Relaxed structures: P-4m2 AlGaAs2(100) [zincblende (110)] on Pm-3m BaSnO3(100)

3 cells of AlGaAs2(100) on 4 of BaSnO3(100), with [001] along [011]; the film is strained by +2.8% and −2.7% in the plane and −0.5% along its normal. The learned potential PET-MAD placed the film on the substrate, for up to three pairs of terminations. DFT then relaxed up to 6 Å on each side of the interface, with the rest of the substrate held and the rest of the film rigid, and the same atoms of each slab alone.

The interface (18 Al, 36 As, 20 Ba, 18 Ga, 60 O and 20 Sn atoms), relaxed in r2SCAN+rVV10:
172
Lattice="4.1233 4.1233 0 -8.2465 8.2465 0 0 0 56" pbc="T T F"
O 2.059 2.06 6.57
O -2.065 6.183 6.57
O 2.059 6.183 6.57
O -2.065 10.307 6.57
Ba -4.122 4.122 6.694
Ba 0.001 4.122 6.694
Ba -8.245 8.245 6.694
Ba -4.122 8.245 6.694
O 0 2.06 8.631
Sn 2.06 2.059 8.609
O -2.061 4.122 8.631
O 2.062 4.122 8.631
O -4.123 6.183 8.631
Sn -2.063 6.183 8.609
O 0 6.183 8.631
Sn 2.061 6.183 8.609
O -6.184 8.245 8.631
O -2.061 8.245 8.631
O -4.123 10.306 8.631
Sn -2.063 10.306 8.609
O -2.063 2.062 10.68
O 2.061 2.062 10.68
Ba -0.003 4.12 10.709
Ba 4.121 4.12 10.709
O -6.186 6.185 10.68
O -2.063 6.185 10.68
Ba -4.126 8.244 10.709
Ba -0.002 8.244 10.709
Sn -2.062 2.062 12.743
O 0 2.062 12.743
Sn 2.062 2.062 12.743
O -2.062 4.123 12.743
O 2.062 4.123 12.743
Sn -6.185 6.185 12.743
O -4.123 6.185 12.743
Sn -2.062 6.185 12.743
O 0 6.185 12.743
O -6.185 8.246 12.743
O -2.062 8.246 12.743
O -4.123 10.308 12.743
Ba 0 0 14.805
O -2.062 2.062 14.805
O 2.062 2.062 14.805
Ba -4.123 4.123 14.805
Ba 0 4.123 14.805
O -6.185 6.185 14.805
O -2.062 6.185 14.805
Ba -4.123 8.246 14.805
Sn -2.062 2.062 16.867
O 0 2.062 16.867
Sn 2.062 2.062 16.867
O -2.062 4.123 16.867
O 2.062 4.123 16.867
Sn -6.185 6.185 16.867
O -4.123 6.185 16.867
Sn -2.062 6.185 16.867
O 0 6.185 16.867
O -6.185 8.246 16.867
O -2.062 8.246 16.867
O -4.123 10.308 16.867
Ba 0 0 18.928
O -2.062 2.062 18.928
O 2.062 2.062 18.928
Ba -4.123 4.123 18.928
Ba 0 4.123 18.928
O -6.185 6.185 18.928
O -2.062 6.185 18.928
Ba -4.123 8.246 18.928
O 2.065 4.129 20.936
O 0.007 6.189 20.936
O -2.062 8.233 20.867
O -4.136 10.308 20.867
Sn -2.075 10.295 20.948
Sn 2.073 2.079 21
O -4.116 6.173 21.039
Sn -2.044 6.196 21
Sn 2.055 6.178 21.039
O -6.196 8.254 21.039
O 0.006 2.075 21.081
O -2.048 4.128 21.081
Ba -4.117 8.252 22.906
O -2.272 10.097 22.936
Ba 4.066 4.158 23.017
Ba 0.035 8.188 23.018
Ba 0.03 4.152 23.072
O -1.887 6.403 23.114
O -5.966 10.482 23.113
O 1.903 6.025 23.161
O -4.192 6.2 24.596
O -6.17 8.177 24.595
O 0.054 2.072 24.693
O -2.05 4.176 24.693
Sn -6.131 6.238 24.89
Sn -2.26 6.135 25.14
Sn -6.233 10.109 25.139
Sn -1.878 2.243 25.338
O -2.194 8.411 25.489
O -3.958 10.172 25.488
O 2.225 4.24 25.77
O 0.12 6.344 25.77
Al -3.49 8.877 26.795
Al 1.889 3.641 27.424
Al -0.479 6.009 27.424
As -0.567 3.553 27.504
As -2.863 6.612 27.654
As -5.755 9.503 27.653
As -2.479 9.887 29.026
Ga -4.207 5.371 29.271
Ga -6.994 8.158 29.272
As 3.002 4.495 29.405
As 0.376 7.121 29.405
Ga -1.367 2.752 29.579
Al -3.45 8.915 31.176
Al 2.043 3.338 31.325
Al -0.781 6.162 31.325
As -3.195 6.47 31.266
As -5.895 9.17 31.266
As -0.33 3.788 31.448
Ga -1.421 2.7 33.289
As 3.032 4.405 33.288
Ga -4.17 5.448 33.289
As 0.283 7.154 33.288
Ga -6.919 8.197 33.289
As -2.466 9.903 33.288
Al 2.024 3.379 35.278
As -0.391 3.71 35.277
Al -0.725 6.128 35.278
As -3.139 6.459 35.277
Al -3.474 8.877 35.278
As -5.888 9.207 35.277
Ga -1.421 2.7 37.266
As 3.032 4.405 37.266
Ga -4.17 5.448 37.266
As 0.283 7.154 37.266
Ga -6.919 8.197 37.266
As -2.466 9.903 37.266
Al 2.024 3.379 39.255
As -0.391 3.71 39.255
Al -0.725 6.128 39.255
As -3.139 6.459 39.255
Al -3.474 8.877 39.255
As -5.888 9.207 39.255
Ga -1.421 2.7 41.244
As 3.032 4.405 41.244
Ga -4.17 5.448 41.244
As 0.283 7.154 41.244
Ga -6.919 8.197 41.244
As -2.466 9.903 41.244
Al 2.024 3.379 43.233
As -0.391 3.71 43.233
Al -0.725 6.128 43.233
As -3.139 6.459 43.233
Al -3.474 8.877 43.233
As -5.888 9.207 43.233
Ga -1.424 2.675 45.199
As 3.02 4.37 45.242
Ga -4.173 5.423 45.199
As 0.271 7.118 45.242
Ga -6.921 8.172 45.199
As -2.478 9.867 45.242
As -0.381 3.715 47.187
As -3.13 6.464 47.187
As -5.879 9.213 47.187
Al 2.037 3.383 47.308
Al -0.712 6.132 47.308
Al -3.461 8.881 47.308
Ga -1.71 2.391 48.712
Ga -4.459 5.14 48.712
Ga -7.208 7.889 48.712
As 2.934 4.285 49.418
As 0.185 7.034 49.418
As -2.563 9.783 49.418

The strained slab of P-4m2 AlGaAs2(100) [zincblende (110)] alone (18 Al, 36 As and 18 Ga atoms), relaxed in r2SCAN+rVV10:
72
Lattice="4.1233 4.1233 0 -8.2465 8.2465 0 0 0 35.84" pbc="T T F"
As -0.504 3.614 6.756
As -3.253 6.363 6.756
As -6.002 9.112 6.756
Al 1.735 3.104 7.44
Al -1.014 5.853 7.44
Al -3.763 8.602 7.44
Ga -1.387 2.73 8.885
Ga -4.136 5.478 8.885
Ga -6.885 8.227 8.885
As 3.062 4.429 8.973
As 0.313 7.178 8.973
As -2.436 9.927 8.973
As -0.397 3.719 10.941
As -3.147 6.468 10.941
As -5.895 9.216 10.94
Al 2.03 3.397 10.972
Al -0.719 6.146 10.972
Al -3.468 8.895 10.972
Ga -1.402 2.716 12.947
As 3.051 4.422 12.947
Ga -4.151 5.465 12.947
As 0.302 7.171 12.947
Ga -6.9 8.214 12.947
As -2.447 9.92 12.947
Al 2.042 3.395 14.936
As -0.372 3.726 14.936
Al -0.706 6.144 14.936
As -3.121 6.475 14.936
Al -3.455 8.893 14.936
As -5.87 9.224 14.936
Ga -1.402 2.716 16.925
As 3.051 4.422 16.925
Ga -4.151 5.465 16.925
As 0.302 7.171 16.925
Ga -6.9 8.214 16.925
As -2.447 9.92 16.925
Al 2.042 3.395 18.914
As -0.372 3.726 18.914
Al -0.706 6.144 18.914
As -3.121 6.475 18.914
Al -3.455 8.893 18.914
As -5.87 9.224 18.914
Ga -1.402 2.716 20.903
As 3.051 4.422 20.902
Ga -4.151 5.465 20.903
As 0.302 7.171 20.902
Ga -6.9 8.214 20.903
As -2.447 9.92 20.902
Al 2.042 3.395 22.892
As -0.372 3.726 22.891
Al -0.706 6.144 22.892
As -3.121 6.475 22.891
Al -3.455 8.893 22.892
As -5.87 9.224 22.891
Ga -1.405 2.691 24.858
As 3.038 4.386 24.901
Ga -4.154 5.44 24.858
As 0.29 7.135 24.901
Ga -6.903 8.189 24.858
As -2.459 9.884 24.901
As -0.363 3.732 26.845
As -3.112 6.481 26.845
As -5.86 9.229 26.845
Al 2.056 3.4 26.966
Al -0.693 6.149 26.966
Al -3.442 8.898 26.966
Ga -1.691 2.408 28.371
Ga -4.44 5.157 28.371
Ga -7.189 7.905 28.371
As 2.953 4.302 29.077
As 0.204 7.051 29.077
As -2.545 9.8 29.077

The interface (18 Al, 36 As, 20 Ba, 18 Ga, 60 O and 20 Sn atoms), relaxed in r2SCAN+rVV10:
172
Lattice="4.1233 4.1233 0 -8.2465 8.2465 0 0 0 57.6" pbc="T T F"
O 2.059 2.06 7.277
O -2.065 6.183 7.277
O 2.059 6.183 7.277
O -2.065 10.307 7.277
Ba -4.122 4.122 7.401
Ba 0.001 4.122 7.401
Ba -8.245 8.245 7.401
Ba -4.122 8.245 7.401
O 0 2.06 9.337
Sn 2.06 2.059 9.316
O -2.061 4.122 9.337
O 2.062 4.122 9.337
O -4.123 6.183 9.337
Sn -2.063 6.183 9.316
O 0 6.183 9.337
Sn 2.061 6.183 9.316
O -6.184 8.245 9.337
O -2.061 8.245 9.337
O -4.123 10.306 9.337
Sn -2.063 10.306 9.316
O -2.063 2.062 11.387
O 2.061 2.062 11.387
Ba -0.003 4.12 11.415
Ba 4.121 4.12 11.415
O -6.186 6.185 11.387
O -2.063 6.185 11.387
Ba -4.126 8.244 11.415
Ba -0.002 8.244 11.415
Sn -2.062 2.062 13.45
O 0 2.062 13.45
Sn 2.062 2.062 13.45
O -2.062 4.123 13.45
O 2.062 4.123 13.45
Sn -6.185 6.185 13.45
O -4.123 6.185 13.45
Sn -2.062 6.185 13.45
O 0 6.185 13.45
O -6.185 8.246 13.45
O -2.062 8.246 13.45
O -4.123 10.308 13.45
Ba 0 0 15.511
O -2.062 2.062 15.511
O 2.062 2.062 15.511
Ba -4.123 4.123 15.511
Ba 0 4.123 15.511
O -6.185 6.185 15.511
O -2.062 6.185 15.511
Ba -4.123 8.246 15.511
Sn -2.062 2.062 17.573
O 0 2.062 17.573
Sn 2.062 2.062 17.573
O -2.062 4.123 17.573
O 2.062 4.123 17.573
Sn -6.185 6.185 17.573
O -4.123 6.185 17.573
Sn -2.062 6.185 17.573
O 0 6.185 17.573
O -6.185 8.246 17.573
O -2.062 8.246 17.573
O -4.123 10.308 17.573
Ba 0 0 19.635
O -2.062 2.062 19.635
O 2.062 2.062 19.635
Ba -4.123 4.123 19.635
Ba 0 4.123 19.635
O -6.185 6.185 19.635
O -2.062 6.185 19.635
Ba -4.123 8.246 19.635
O 0.021 2.055 21.599
O -2.063 4.121 21.616
O -4.147 6.194 21.575
Sn -2.041 2.062 21.686
Sn 2.054 2.056 21.731
O 2.097 4.106 21.712
Sn -6.171 6.198 21.708
Sn -2.079 6.183 21.665
O -0.001 6.184 21.741
O -6.174 8.246 21.694
O -2.082 8.273 21.727
O -4.112 10.313 21.827
O -1.836 2.098 23.713
Ba -4.11 4.135 23.653
Ba 0.037 4.072 23.692
O -2.357 6.158 23.653
Ba 0.014 0.022 23.767
Ba -4.158 8.274 23.76
O 1.881 1.937 23.886
O -5.949 6.335 23.915
O -0.023 6.187 25.264
O -1.969 4.117 25.51
O 2.092 4.232 25.477
O -2.034 8.136 25.473
O -4.113 10.352 25.488
Sn -1.948 6.128 25.62
Sn 1.935 6.24 25.757
Sn -2.179 10.07 25.909
Sn 2.154 2.276 25.997
O 0.048 2.307 26.481
O -3.741 6.013 26.497
O -6.059 8.489 26.519
Ga -3.692 5.081 28.136
As 1.138 6.859 28.23
Ga -0.586 2.116 28.291
As 3.436 3.798 28.278
Ga -6.514 8.026 28.295
As -1.869 9.782 28.475
Al -0.054 5.748 30.069
As -2.483 6.109 30.057
As 0.284 3.339 30.215
Al -2.998 8.47 30.185
As -5.363 8.905 30.26
Al 2.673 3.053 30.388
Ga -3.522 5.092 32.1
As 0.871 6.78 32.128
As -1.846 9.506 32.131
Ga -0.837 2.378 32.168
Ga -6.309 7.789 32.2
As 3.688 4.109 32.286
Al 2.627 3.021 34.154
As 0.213 3.351 34.154
Al -0.121 5.769 34.154
As -2.536 6.1 34.154
Al -2.87 8.518 34.154
As -5.285 8.849 34.154
Ga -0.817 2.341 36.143
As 3.635 4.047 36.143
Ga -3.566 5.09 36.143
As 0.887 6.796 36.143
Ga -6.315 7.839 36.143
As -1.862 9.545 36.143
Al 2.627 3.021 38.132
As 0.213 3.351 38.132
Al -0.121 5.769 38.132
As -2.536 6.1 38.132
Al -2.87 8.518 38.132
As -5.285 8.849 38.132
Ga -0.817 2.341 40.121
As 3.635 4.047 40.12
Ga -3.566 5.09 40.121
As 0.887 6.796 40.12
Ga -6.315 7.839 40.121
As -1.862 9.545 40.12
Al 2.627 3.021 42.11
As 0.213 3.351 42.109
Al -0.121 5.769 42.11
As -2.536 6.1 42.109
Al -2.87 8.518 42.11
As -5.285 8.849 42.109
Ga -0.817 2.341 44.098
As 3.635 4.047 44.098
Ga -3.566 5.09 44.098
As 0.887 6.796 44.098
Ga -6.315 7.839 44.098
As -1.862 9.545 44.098
Al 2.614 3.021 46.074
As 0.19 3.346 46.097
Al -0.135 5.77 46.074
As -2.559 6.095 46.097
Al -2.884 8.518 46.074
As -5.307 8.844 46.097
As 3.648 4.05 48.063
As 0.899 6.798 48.063
As -1.85 9.547 48.063
Ga -0.798 2.351 48.155
Ga -3.546 5.1 48.155
Ga -6.295 7.849 48.155
Al 2.325 2.735 49.612
Al -0.424 5.484 49.612
Al -3.173 8.233 49.612
As 0.083 3.241 50.282
As -2.666 5.989 50.282
As -5.415 8.738 50.282

The strained slab of P-4m2 AlGaAs2(100) [zincblende (110)] alone (18 Al, 36 As and 18 Ga atoms), relaxed in r2SCAN+rVV10:
72
Lattice="4.1233 4.1233 0 -8.2465 8.2465 0 0 0 35.84" pbc="T T F"
As 3.563 3.974 6.766
As 0.814 6.721 6.765
As -1.934 9.471 6.766
Ga -1.082 2.078 7.475
Ga -3.83 4.826 7.474
Ga -6.58 7.575 7.475
Al 2.663 3.071 8.878
Al -0.086 5.821 8.877
Al -2.835 8.569 8.877
As 0.245 3.403 8.992
As -2.504 6.152 8.992
As -5.253 8.9 8.992
As 3.651 4.06 10.936
As 0.902 6.809 10.936
As -1.847 9.557 10.936
Ga -0.797 2.362 10.981
Ga -3.545 5.11 10.981
Ga -6.294 7.859 10.981
Al 2.649 3.059 12.947
As 0.234 3.39 12.947
Al -0.1 5.808 12.947
As -2.514 6.139 12.947
Al -2.849 8.557 12.947
As -5.263 8.888 12.947
Ga -0.796 2.38 14.936
As 3.657 4.086 14.936
Ga -3.545 5.129 14.936
As 0.908 6.835 14.936
Ga -6.294 7.878 14.936
As -1.841 9.584 14.936
Al 2.649 3.059 16.925
As 0.234 3.39 16.925
Al -0.1 5.808 16.925
As -2.514 6.139 16.925
Al -2.849 8.557 16.925
As -5.263 8.888 16.925
Ga -0.796 2.38 18.913
As 3.657 4.086 18.913
Ga -3.545 5.129 18.913
As 0.908 6.835 18.913
Ga -6.294 7.878 18.913
As -1.841 9.584 18.913
Al 2.649 3.059 20.902
As 0.234 3.39 20.902
Al -0.1 5.808 20.902
As -2.514 6.139 20.902
Al -2.849 8.557 20.902
As -5.263 8.888 20.902
Ga -0.796 2.38 22.891
As 3.657 4.086 22.891
Ga -3.545 5.129 22.891
As 0.908 6.835 22.891
Ga -6.294 7.878 22.891
As -1.841 9.584 22.891
Al 2.635 3.06 24.867
As 0.212 3.385 24.89
Al -0.114 5.808 24.867
As -2.537 6.134 24.89
Al -2.862 8.557 24.867
As -5.286 8.883 24.89
Ga -0.776 2.39 26.947
As 3.67 4.088 26.856
Ga -3.525 5.139 26.947
As 0.921 6.837 26.856
Ga -6.274 7.888 26.947
As -1.828 9.586 26.856
Al 2.346 2.774 28.405
Al -0.403 5.523 28.405
Al -3.151 8.272 28.405
As 0.104 3.279 29.075
As -2.644 6.028 29.075
As -5.393 8.777 29.075

The interface (18 Al, 36 As, 20 Ba, 18 Ga, 60 O and 20 Sn atoms), relaxed in r2SCAN+rVV10:
172
Lattice="4.1233 4.1233 0 -8.2465 8.2465 0 0 0 57.6" pbc="T T F"
O -0.001 2.059 6.951
Sn 2.06 2.06 6.969
O -2.059 4.122 6.951
O 2.064 4.122 6.951
O -4.124 6.182 6.951
Sn -2.063 6.184 6.969
O -0.001 6.182 6.951
Sn 2.06 6.184 6.969
O -6.182 8.245 6.951
O -2.059 8.245 6.951
O -4.124 10.306 6.951
Sn -2.063 10.307 6.969
Ba -0.002 4.12 8.942
Ba -4.125 8.243 8.942
Ba -0.002 8.243 8.942
Ba -4.125 12.366 8.942
O 2.062 2.061 8.995
O -2.062 6.184 8.995
O 2.062 6.184 8.995
O -2.062 10.307 8.995
O 0.001 2.061 11.052
O -2.059 4.122 11.052
O 2.064 4.122 11.052
O -4.122 6.184 11.052
Sn -2.061 6.183 11.057
O 0.001 6.184 11.052
Sn 2.062 6.183 11.057
O -6.183 8.245 11.052
O -2.059 8.245 11.052
Sn -6.184 10.306 11.057
O -4.123 10.308 11.052
Sn -2.061 10.306 11.057
Ba 0 0 13.112
O -2.062 2.062 13.112
O 2.062 2.062 13.112
Ba -4.123 4.123 13.112
Ba 0 4.123 13.112
O -6.185 6.185 13.112
O -2.062 6.185 13.112
Ba -4.123 8.246 13.112
Sn -2.062 2.062 15.174
O 0 2.062 15.174
Sn 2.062 2.062 15.174
O -2.062 4.123 15.174
O 2.062 4.123 15.174
Sn -6.185 6.185 15.174
O -4.123 6.185 15.174
Sn -2.062 6.185 15.174
O 0 6.185 15.174
O -6.185 8.246 15.174
O -2.062 8.246 15.174
O -4.123 10.308 15.174
Ba 0 0 17.235
O -2.062 2.062 17.235
O 2.062 2.062 17.235
Ba -4.123 4.123 17.235
Ba 0 4.123 17.235
O -6.185 6.185 17.235
O -2.062 6.185 17.235
Ba -4.123 8.246 17.235
Sn -2.062 2.062 19.297
O 0 2.062 19.297
Sn 2.062 2.062 19.297
O -2.062 4.123 19.297
O 2.062 4.123 19.297
Sn -6.185 6.185 19.297
O -4.123 6.185 19.297
Sn -2.062 6.185 19.297
O 0 6.185 19.297
O -6.185 8.246 19.297
O -2.062 8.246 19.297
O -4.123 10.308 19.297
Ba 0.002 4.122 21.345
Ba -4.15 4.156 21.348
O 2.066 6.146 21.333
O -2.082 10.294 21.327
O 1.996 2.163 21.402
O -1.967 6.14 21.376
Ba -4.124 8.26 21.37
Ba -4.093 12.337 21.356
Sn -2.053 2.066 23.327
O -4.114 6.182 23.277
O -6.205 8.255 23.283
Sn -6.17 6.196 23.403
Sn -2.058 6.194 23.441
O -2.046 8.255 23.354
O -4.122 10.331 23.377
Sn 2.055 2.062 23.493
O -2.043 4.075 23.472
O -0.06 2.079 23.592
O 2.07 4.191 23.649
O 0.07 6.197 23.577
Ba -4.137 4.224 25.449
O -2.153 6.183 25.414
O -6.126 6.253 25.414
Ba -4.099 8.244 25.43
O -6.138 10.146 25.466
Ba -4.005 12.25 25.481
Ba -0.087 4.194 25.648
O -2.001 2.752 26.573
Al -2.361 2.392 28.232
As 2.085 4.086 28.397
As -0.689 6.834 28.413
As -3.42 9.627 28.486
Al -1.193 9.032 29.129
Al -3.999 11.83 29.199
As -1.32 3.464 30.343
Ga 1.099 3.263 30.477
Ga -1.523 5.884 30.49
Ga -4.37 8.661 30.55
As -3.96 6.263 30.58
As -6.765 9.077 30.61
Al -2.254 2.524 32.454
As 2.142 4.211 32.513
As -0.568 6.926 32.519
As -3.332 9.694 32.535
Al -5.031 5.223 32.553
Al -7.81 7.993 32.566
Ga 1.153 3.186 34.515
As -1.267 3.518 34.514
Ga -1.596 5.935 34.515
As -4.016 6.267 34.514
Ga -4.345 8.684 34.515
As -6.764 9.015 34.514
Al -2.275 2.491 36.504
As 2.183 4.197 36.503
Al -5.024 5.24 36.504
As -0.566 6.945 36.503
Al -7.772 7.989 36.504
As -3.315 9.694 36.503
Ga 1.153 3.186 38.492
As -1.267 3.518 38.492
Ga -1.596 5.935 38.492
As -4.016 6.267 38.492
Ga -4.345 8.684 38.492
As -6.764 9.015 38.492
Al -2.275 2.491 40.481
As 2.183 4.197 40.481
Al -5.024 5.24 40.481
As -0.566 6.945 40.481
Al -7.772 7.989 40.481
As -3.315 9.694 40.481
Ga 1.153 3.186 42.47
As -1.267 3.518 42.47
Ga -1.596 5.935 42.47
As -4.016 6.267 42.47
Ga -4.345 8.684 42.47
As -6.764 9.015 42.47
Al -2.275 2.491 44.459
As 2.183 4.197 44.459
Al -5.024 5.24 44.459
As -0.566 6.945 44.459
Al -7.772 7.989 44.459
As -3.315 9.694 44.459
Ga 1.15 3.161 46.425
Ga -1.599 5.91 46.425
Ga -4.348 8.659 46.425
As -1.279 3.482 46.468
As -4.028 6.231 46.468
As -6.777 8.98 46.468
As 2.192 4.202 48.413
As -0.557 6.951 48.413
As -3.305 9.7 48.413
Al -2.261 2.496 48.534
Al -5.01 5.245 48.534
Al -7.759 7.993 48.534
Ga 0.864 2.878 49.938
Ga -1.885 5.627 49.938
Ga -4.634 8.376 49.938
As -1.364 3.398 50.644
As -4.113 6.146 50.644
As -6.862 8.895 50.644
